Relaxed structures: amorphous Co60B20Ti20

A learned potential made each cell by melting and quenching, and DFT then relaxed it at 0 K.

A cell of the glass, with its volume free (20 B, 60 Co and 20 Ti atoms), relaxed in r2SCAN:
100
Lattice="10.2063 0 0 0 10.2063 0 0 0 10.2063" pbc="T T T"
Co 0.396 1.748 0.105
Co 2.292 3.322 0.136
Co 5.373 4.644 0.183
Co 9.255 6.318 0.168
Co 9.441 9.558 0.165
Co 5.321 7.156 0.392
Co 7.73 4.349 0.501
Co 7.226 0.055 0.815
Ti 10.123 4.089 0.896
Ti 3.332 8.736 0.876
B 1.073 9.18 1.079
Co 2.263 0.7 1.236
B 6.863 6.001 1.153
Co 7.569 7.865 1.242
B 5.741 8.905 1.324
Co 4.767 0.502 1.37
Co 8.426 2.132 1.655
Ti 4.307 2.956 1.842
B 6.719 3.161 1.774
B 4.641 5.61 1.834
B 6.353 1.531 1.941
Ti 1.088 6.709 1.93
Co 2.702 4.816 2.141
Co 9.682 8.283 2.085
Co 1.592 2.717 2.297
Ti 10.18 0.563 2.372
Co 8.642 5.96 2.42
Co 3.504 7.086 2.494
Co 6.322 4.775 2.709
B 9.909 2.795 2.979
Ti 5.969 7.242 3.077
B 5.08 1.155 3.224
Co 1.731 8.943 3.175
Ti 6.971 9.894 3.249
Co 0.484 4.663 3.283
B 8.186 7.806 3.302
Co 4.332 9.334 3.291
Co 8.336 3.827 3.432
Ti 2.774 1.122 3.641
Co 6.807 2.116 3.795
Co 4.507 5.335 4.023
Co 9.373 9.382 4.235
Co 2.616 3.731 4.272
B 3.916 7.609 4.337
Co 4.733 2.9 4.424
B 0.8 0.228 4.503
Co 7.748 5.911 4.571
Ti 2.196 6.043 4.576
Co 0.83 2.388 4.672
Ti 9.951 7.201 4.661
Ti 8.876 1.479 4.951
Co 7.464 8.185 5.172
Ti 4.807 0.652 5.45
Co 6.613 3.964 5.387
Co 5.244 8.586 5.418
Ti 9.596 4.519 5.514
Ti 2.319 8.944 5.726
Co 6.962 0.256 6.067
Co 3.07 2.225 6.163
Co 4.075 4.531 6.218
Ti 5.957 6.322 6.203
Co 3.646 6.968 6.249
Co 1.078 0.656 6.425
B 5.229 2.863 6.491
Co 8.851 9.388 6.607
Co 0.986 6.332 6.739
Co 1.609 4.021 6.798
B 7.695 4.986 6.84
Co 8.62 6.812 6.818
Co 7.573 2.427 6.945
Co 9.964 2.598 7.032
B 3.128 0.653 7.352
Co 0.471 8.451 7.387
Co 4.143 9.199 7.488
B 2.773 5.552 7.586
Co 6.503 8.467 7.585
Co 5.229 1.341 7.754
Co 6.196 4.067 7.962
Co 9.201 4.758 8.153
Co 9.773 0.669 8.28
Co 1.808 1.994 8.287
Co 4.686 5.992 8.308
Co 2.552 7.466 8.301
B 9.974 6.634 8.405
Co 7.468 0.288 8.483
Ti 3.816 3.494 8.457
Co 8.704 8.215 8.784
B 0.546 3.386 8.886
Co 1.214 5.281 8.986
Ti 7.156 6.259 8.97
B 4.387 7.858 8.966
Ti 1.684 9.844 8.995
Co 8.639 2.773 9.139
Co 5.304 9.601 9.522
Co 3.657 1.108 9.563
B 6.992 8.651 9.726
Ti 6.282 2.084 9.902
Co 0.832 7.712 9.874
B 8.661 1.114 10.15
Ti 3.108 5.946 10.176

A cell of the glass, with its volume free (20 B, 60 Co and 20 Ti atoms), relaxed in r2SCAN:
100
Lattice="10.2022 0 0 0 10.2022 0 0 0 10.2022" pbc="T T T"
Co 4.364 1.217 0.039
Co 6.814 4.587 0.033
Co 10.048 2.077 0.074
Co 8.977 5.905 0.132
B 2.796 7.808 0.148
Co 8.099 0.826 0.509
Co 6.827 8.759 0.506
B 8.128 2.938 0.771
Co 4.345 8.881 0.799
B 6.077 0.403 0.921
Co 9.213 8.458 1.022
Co 0.878 6.328 1.311
Co 6.268 2.4 1.356
B 1.067 2.16 1.483
B 4.193 2.514 1.601
Co 6.98 6.589 1.608
Co 9.991 4.015 1.709
Ti 2.425 4.106 1.662
Co 1.693 8.638 1.665
Co 0.176 0.282 1.773
Co 3.249 6.614 1.758
B 5.1 7.125 2.021
Co 2.669 1.165 2.096
Ti 5.19 4.713 2.187
Co 7.627 4.333 2.277
Co 8.899 2.098 2.489
Co 4.931 0.665 2.568
B 8.049 7.994 2.602
Ti 7.575 0.124 2.704
Co 9.201 6.162 2.652
Co 6.063 8.497 2.948
Ti 3.61 8.818 3.182
Co 10.096 8.353 3.284
B 1.466 9.924 3.382
Co 1.725 6.922 3.53
Co 6.382 2.468 3.679
Co 0.781 4.767 3.685
Ti 0.998 2.159 3.802
Co 3.194 5.008 3.783
Ti 3.908 2.661 3.964
Ti 7.113 6.359 4.081
Co 9.706 0.236 4.224
Co 4.449 6.813 4.276
Ti 8.632 3.655 4.427
Co 5.68 4.555 4.544
Co 3.004 0.399 4.615
Co 7.953 8.722 4.567
B 5.877 8.198 4.906
Ti 5.455 0.322 4.964
Co 9.713 6.35 5.028
Co 7.781 1.202 5.07
B 2.111 3.929 5.083
B 9.803 8.48 5.316
Ti 2.145 8.232 5.573
B 9.778 1.805 5.708
Co 1.722 5.78 5.813
Co 1.004 0.174 5.865
Co 0.297 3.708 5.942
Co 2.362 2.232 6.012
Co 3.854 4.358 6.105
Ti 6.125 2.918 6.216
Co 7.698 4.961 6.152
Co 4.377 8.543 6.228
Co 5.878 6.539 6.288
Co 6.752 9.14 6.501
Co 8.263 7.337 6.564
B 6.943 0.934 6.989
Ti 9.075 10.031 6.963
Co 2.945 0.178 7.134
Co 8.476 2.5 7.053
Co 0.417 7.87 7.058
Co 3.77 6.367 7.299
Co 1.945 4.253 7.738
Ti 9.795 5.476 7.655
B 1.781 6.523 7.715
Co 5.151 0.344 7.775
Ti 0.726 1.969 7.926
B 7.425 3.968 7.873
Co 5.541 4.54 7.916
B 1.135 9.618 7.922
Ti 3.774 2.413 7.972
Co 7.401 5.934 8.286
Ti 5.809 8.073 8.299
Co 2.828 8.277 8.346
B 3.724 4.71 8.527
B 8.774 1.433 8.743
Co 7.411 10.083 8.685
Co 8.523 7.986 8.824
Ti 6.498 2.19 9.079
Co 8.798 3.637 9.199
Co 9.857 10.021 9.377
Ti 0.648 7.711 9.49
Co 2.497 5.905 9.565
B 5.537 9.938 9.618
Co 0.758 4.402 9.814
B 7.186 6.923 9.913
Ti 2.087 0.06 9.975
Co 2.304 2.517 9.955
Ti 4.882 6.29 9.977
Co 4.467 3.727 10.148

A cell of the glass, with its volume free (20 B, 60 Co and 20 Ti atoms), relaxed in r2SCAN:
100
Lattice="10.2115 0 0 0 10.2115 0 0 0 10.2115" pbc="T T T"
Ti 0.774 6.796 0.119
Ti 4.073 9.637 0.255
Co 8.064 0.912 0.439
Ti 5.642 2.325 0.393
B 8.479 4.902 0.356
Co 4.614 5.117 0.434
Co 1.373 9.225 0.606
Co 0.453 4.368 0.687
B 2.511 3.858 0.841
Co 3.202 1.978 1.098
Ti 9.251 8.847 1.253
B 2.581 7.875 1.442
Ti 0.876 1.422 1.46
Co 6.386 9.782 1.538
Co 6.919 4.631 1.639
Co 2.504 5.792 1.659
Co 9.12 6.137 1.671
Co 7.106 7.453 1.65
Co 4.594 7.512 1.767
Ti 9.105 3.621 2.441
Co 2.786 9.755 2.412
Co 8.732 0.736 2.527
Co 6.846 2.336 2.541
B 0.583 5.434 2.512
Co 0.854 7.531 2.53
Co 4.745 1.132 2.551
Ti 4.529 3.658 2.661
B 4.728 9.359 2.658
Co 1.827 3.678 2.782
B 7.716 9.247 2.949
B 7.714 5.933 3.086
Co 5.765 6.03 3.26
Co 8.856 7.776 3.537
Co 0.619 9.785 3.453
B 0.086 1.597 3.619
Co 3.638 5.505 3.659
Co 6.084 8.29 3.656
Ti 3.025 7.822 3.814
Ti 2.547 1.596 3.919
Co 6.604 0.46 3.966
Co 9.322 5.466 4.014
Co 8.488 1.949 4.366
Co 1.442 5.856 4.384
Co 4.318 9.936 4.547
Co 5.113 2.326 4.631
B 0.697 8.048 4.594
Ti 7.328 3.943 4.768
Ti 0.422 3.552 4.926
Ti 8.604 9.494 5.108
Co 3.062 3.688 5.224
Co 5.179 4.832 5.395
Ti 7.263 6.737 5.368
Co 4.638 7.296 5.52
Co 0.231 1.122 5.6
B 3.165 5.78 5.57
B 5.417 0.759 5.815
Co 9.737 7.029 5.805
Co 6.262 9.133 5.861
Ti 2.241 9.674 5.856
B 1.878 2.154 6.129
Co 7.166 1.432 6.161
B 8.881 2.6 6.161
Co 2.057 7.337 6.271
Co 9.113 4.804 6.36
Co 3.672 1.281 6.527
Co 1.544 5.004 6.777
Co 0.103 9.022 6.853
Ti 5.356 3.011 7.204
B 5.83 7.576 7.211
Co 0.147 2.886 7.489
Co 6.77 5.623 7.481
B 8.648 6.43 7.509
Co 7.757 8.135 7.517
Co 2.781 3.272 7.642
Co 7.785 3.319 7.628
Ti 4.23 5.676 7.648
Ti 8.781 0.587 7.712
Co 1.513 0.956 7.684
Co 3.959 8.221 7.726
Co 0.384 6.664 7.958
Ti 5.597 9.975 7.956
B 3.252 10.144 8.112
B 2.361 6.919 8.258
Co 1.762 8.823 8.542
B 0.751 4.344 8.719
Co 9.133 4.891 8.733
Co 6.796 1.643 8.805
Co 3.946 1.593 8.983
Co 9.605 8.682 9.065
Co 2.424 5.065 9.339
Co 6.623 4.407 9.503
Co 0.101 0.629 9.551
B 2.187 0.605 9.629
Co 1.61 2.65 9.568
Ti 5.813 7.241 9.592
Co 7.287 9.251 9.625
B 3.662 3.458 9.655
Co 8.27 6.858 9.673
Ti 9.051 2.782 9.776
Co 3.354 7.21 9.924

A cell of the glass, with its volume free (20 B, 60 Co and 20 Ti atoms), relaxed in r2SCAN:
100
Lattice="10.2244 0 0 0 10.2244 0 0 0 10.2244" pbc="T T T"
Ti 1.925 8.95 0.045
Co 2.016 1.419 0.174
Ti 8.809 9.089 0.26
Co 5.861 6.162 0.424
B 6.658 8.078 0.397
Co 4.687 8.417 0.36
B 7.667 5.225 0.58
Co 10.118 2.528 0.72
B 3.815 6.731 0.714
Co 9.845 5.208 0.935
B 5.042 4.149 0.988
B 3.611 1.581 1.308
Ti 5.881 1.833 1.421
Co 0.376 0.095 1.529
Co 0.254 7.485 1.513
Co 8.072 3.528 1.62
Co 3.284 3.407 1.707
Co 7.858 7.038 1.727
Co 2.656 7.588 2.026
Co 6.751 9.448 2.004
Ti 1.765 5.258 2.343
Co 4.245 5.426 2.28
Ti 3.833 9.865 2.316
Ti 8.655 1.281 2.392
Ti 5.321 7.491 2.473
Ti 1.637 2.065 2.749
Ti 6.511 4.938 2.83
Co 9.992 3.501 3.015
Co 1.553 9.269 3.234
B 5.724 0.619 3.321
Ti 9.301 5.881 3.317
Ti 9.192 8.815 3.252
Co 4.089 1.85 3.444
B 8.119 3.481 3.687
Co 6.44 2.46 3.774
B 5.888 9.249 3.809
Co 1.016 7.136 4.023
Co 7.476 0.159 4.148
Co 7.17 7.621 4.083
B 2.683 0.522 4.226
Co 3.679 4.126 4.19
Co 3.359 7.987 4.248
Co 0.383 0.662 4.303
Co 5.074 6.05 4.574
Co 1.311 4.49 4.666
B 0.339 2.722 4.851
B 5.33 8.069 4.863
Co 4.544 10.166 4.999
Co 8.667 2.095 5.065
B 7.725 5.969 5.128
Co 9.11 4.463 5.189
B 0.402 8.915 5.22
Co 2.175 2.138 5.346
Co 2.799 6.057 5.516
Co 9.142 7.361 5.499
Co 4.545 2.515 5.718
Ti 6.633 3.995 5.669
B 1.755 7.825 5.817
Co 8.82 9.731 5.843
Co 2.174 9.763 5.873
Co 6.657 1.347 6.062
B 2.797 3.912 6.156
Co 6.516 9.169 6.216
Co 6.346 6.78 6.343
Co 0.608 6.155 6.391
Co 4.544 4.984 6.645
Ti 4.032 8.144 6.648
Ti 0.213 1.089 6.692
Ti 0.48 3.78 7.09
Co 8.491 5.521 7.204
Co 8.178 2.98 7.407
Ti 4.743 0.584 7.56
Co 8.115 7.887 7.57
Co 2.86 2.594 7.741
Ti 0.114 8.726 7.734
Co 5.636 2.929 7.785
Co 2.42 5.21 7.907
Co 2.139 7.617 7.933
Ti 7.851 0.375 8.059
Co 2.267 0.059 8.191
B 4.115 4.13 8.419
Ti 6.421 5.35 8.377
B 1.216 1.889 8.602
Co 6.057 8.341 8.557
B 9.687 2.296 8.708
Co 0.047 6.203 8.711
Co 4.259 6.727 8.742
B 3.845 8.918 8.767
B 6.036 1.728 9.3
Co 8.853 4.185 9.315
Co 0.028 0.446 9.364
Co 8.168 6.79 9.608
Ti 1.542 3.87 9.817
Co 4.277 2.687 9.858
Co 4.076 0.354 9.99
Co 8.07 1.832 10.011
Co 6.417 10.123 10.004
Co 6.486 3.682 10.06
Co 3.619 4.987 10.141
Co 1.797 6.422 10.15
